Relaxed structures: Hf6BGe2

One point defect at a time was put into Hf6BGe2: Hf vacancy (14-fold site); Hf vacancy (11-fold site). The perfect cell has 27 atoms. Its lattice was held, and the atoms relaxed.

Hf6BGe2 (P31m), relaxed in r2SCAN:
{"group": "P31m", "cell": {"a": 7.283, "c": 3.566}, "sites": [["B", "1a", 0, 0, 0.4999], ["Ge", "2b", "1/3", "2/3", 0.0002], ["Hf", "3c", 0, 0.403, 0.4999], ["Hf", "3c", 0, 0.7621, 0.9999]]}

Hf6BGe2 (P31m), relaxed in PBEsol:
{"group": "P31m", "cell": {"a": 7.234, "c": 3.538}, "sites": [["B", "1a", 0, 0, 0.5002], ["Ge", "2b", "1/3", "2/3", 0.9998], ["Hf", "3c", 0, 0.2384, 0.0001], ["Hf", "3c", 0, 0.5978, 0.5]]}

A neutral Hf vacancy (14-fold site) in Hf6BGe2 (P31m), 27-atom cell, relaxed in r2SCAN:
26
Lattice="7.2831 0 3.5663 -3.6415 6.3073 3.5663 -3.6415 -6.3073 3.5663" pbc="T T T"
Hf -1.488 2.577 1.72
Hf -1.484 -2.562 1.771
B -0.025 0.043 1.782
Hf 2.96 0.005 1.771
Hf 0.859 -1.487 3.488
Hf -2.766 -4.791 3.569
Ge -3.616 -2.092 3.593
Hf -1.748 0.001 3.567
Hf 5.532 0 3.569
Hf 0.873 1.515 3.567
Ge 3.62 2.086 3.593
Hf -2.785 4.823 3.606
Hf -1.394 -2.544 5.342
Hf 2.9 -0.065 5.342
B -0.009 0.016 5.276
Hf -1.46 2.529 5.347
Hf 2.171 -3.76 5.408
Hf -4.348 -0.016 5.382
Hf 2.188 3.758 5.382
Ge -3.637 -2.097 7.104
Hf -1.688 -0.025 7.136
Hf 0.866 1.449 7.136
Ge -3.608 2.102 7.143
Ge 3.634 2.101 7.104
Ge -0.017 4.176 7.143
B -0.039 0.068 8.978

A neutral Hf vacancy (14-fold site) in Hf6BGe2 (P31m), 27-atom cell, relaxed in PBEsol:
26
Lattice="7.2338 0 3.538 -3.6169 6.2647 3.538 -3.6169 -6.2647 3.538" pbc="T T T"
Hf -1.477 2.559 1.705
Hf -1.47 -2.544 1.756
B -0.023 0.04 1.768
Hf 2.938 0.002 1.756
Hf -2.747 -4.752 3.547
Hf 0.857 -1.484 3.461
Hf -1.74 0.004 3.535
Hf 5.489 0.003 3.547
Hf 0.866 1.509 3.535
Ge -3.587 -2.078 3.569
Ge 3.593 2.067 3.569
Hf -2.763 4.786 3.572
B -0.006 0.01 5.234
Hf -1.372 -2.515 5.307
Hf 2.864 -0.07 5.307
Hf -4.331 -0.012 5.333
Hf -1.449 2.51 5.301
Hf 2.176 3.745 5.333
Hf 2.157 -3.736 5.37
Ge -3.611 -2.082 7.045
Ge 3.608 2.087 7.045
Hf -1.675 -0.022 7.077
Hf 0.856 1.439 7.077
Ge -3.585 2.082 7.086
Ge -0.01 4.146 7.086
B -0.038 0.066 8.908

A neutral Hf vacancy (11-fold site) in Hf6BGe2 (P31m), 27-atom cell, relaxed in r2SCAN:
26
Lattice="7.2831 0 3.5663 -3.6415 6.3073 3.5663 -3.6415 -6.3073 3.5663" pbc="T T T"
Hf -1.467 -2.535 1.778
B 0.064 -0.11 1.763
Hf 2.929 0.002 1.778
Hf -1.723 0.026 3.5
Hf 0.839 1.505 3.5
Hf -2.75 4.764 3.492
Hf -2.812 -4.801 3.636
Ge -0.01 -4.195 3.565
Ge -3.607 -2.11 3.617
Ge 3.638 -2.089 3.565
Hf 0.873 -1.512 3.57
Hf 5.564 0.035 3.636
Ge 3.631 2.068 3.617
Hf 2.164 -3.748 5.325
B 0 0 5.328
Hf -4.325 0.06 5.337
Hf 2.111 3.775 5.337
Hf -1.396 -2.508 5.37
Hf 2.87 -0.045 5.37
Hf -1.472 2.55 5.383
Ge -3.651 -2.095 7.091
Hf -1.73 0.004 7.124
Hf 0.862 1.5 7.124
Ge 3.64 2.114 7.091
Hf 0.882 -1.528 7.197
B -0.015 0.025 8.943

A neutral Hf vacancy (11-fold site) in Hf6BGe2 (P31m), 27-atom cell, relaxed in PBEsol:
26
Lattice="7.2338 0 3.538 -3.6169 6.2647 3.538 -3.6169 -6.2647 3.538" pbc="T T T"
B 0.075 -0.13 1.749
Hf -1.45 -2.52 1.764
Hf 2.907 -0.004 1.764
Ge -0.014 -4.169 3.541
Ge 3.618 -2.073 3.541
Hf 0.873 -1.512 3.546
Hf -1.711 0.028 3.468
Hf 0.831 1.496 3.468
Hf -2.732 4.731 3.453
Hf -2.795 -4.764 3.616
Ge -3.58 -2.091 3.589
Hf 5.523 0.038 3.616
Ge 3.601 2.055 3.589
Hf 2.153 -3.728 5.294
Hf -1.382 -2.486 5.331
B 0.004 -0.006 5.286
Hf 2.844 -0.046 5.331
Hf -4.301 0.067 5.293
Hf -1.461 2.531 5.333
Hf 2.093 3.758 5.293
Ge -3.632 -2.087 7.022
Ge 3.623 2.102 7.022
Hf 0.877 -1.519 7.146
Hf -1.723 0.007 7.066
Hf 0.855 1.496 7.066
B -0.023 0.04 8.873
